Relaxed structures: CsBa2AsBr2

Biaxial strain was applied to CsBa2AsBr2 in the (0001) plane. Positive strain is tensile. Indices refer to the conventional cell of the ordered crystal (P-6m2). The atoms and the rest of the lattice relaxed, so that the only stress is the imposed one.

CsBa2AsBr2 (P-6m2), -1.5% biaxial strain in the (0001) plane, relaxed in PBE:
{"group": "P-6m2", "cell": {"a": 4.648, "c": 13.217}, "sites": [["As", "1a", 0, 0, 0], ["Ba", "2h", "1/3", "2/3", 0.1393], ["Br", "2i", "2/3", "1/3", 0.3177], ["Cs", "1d", "1/3", "2/3", 0.5]]}

CsBa2AsBr2 (P-6m2), -0.75% biaxial strain in the (0001) plane, relaxed in PBE:
{"group": "P-6m2", "cell": {"a": 4.683, "c": 13.164}, "sites": [["As", "1a", 0, 0, 0], ["Ba", "2h", "1/3", "2/3", 0.1394], ["Br", "2i", "2/3", "1/3", 0.3177], ["Cs", "1d", "1/3", "2/3", 0.5]]}

CsBa2AsBr2 (P-6m2), +0.75% biaxial strain in the (0001) plane, relaxed in PBE:
{"group": "P-6m2", "cell": {"a": 4.754, "c": 13.062}, "sites": [["As", "1a", 0, 0, 0], ["Ba", "2h", "1/3", "2/3", 0.1398], ["Br", "2i", "2/3", "1/3", 0.3177], ["Cs", "1d", "1/3", "2/3", 0.5]]}

CsBa2AsBr2 (P-6m2), +1.5% biaxial strain in the (0001) plane, relaxed in PBE:
{"group": "P-6m2", "cell": {"a": 4.79, "c": 13.015}, "sites": [["As", "1a", 0, 0, 0], ["Ba", "2h", "1/3", "2/3", 0.14], ["Br", "2i", "2/3", "1/3", 0.3178], ["Cs", "1d", "1/3", "2/3", 0.5]]}

CsBa2AsBr2 (P-6m2), +1.5% biaxial strain in the (0001) plane, other dimensions held, relaxed in PBE:
{"group": "P-6m2", "cell": {"a": 4.79, "c": 13.112}, "sites": [["As", "1a", 0, 0, 0], ["Ba", "2h", "1/3", "2/3", 0.1393], ["Br", "2i", "2/3", "1/3", 0.3176], ["Cs", "1d", "1/3", "2/3", 0.5]]}
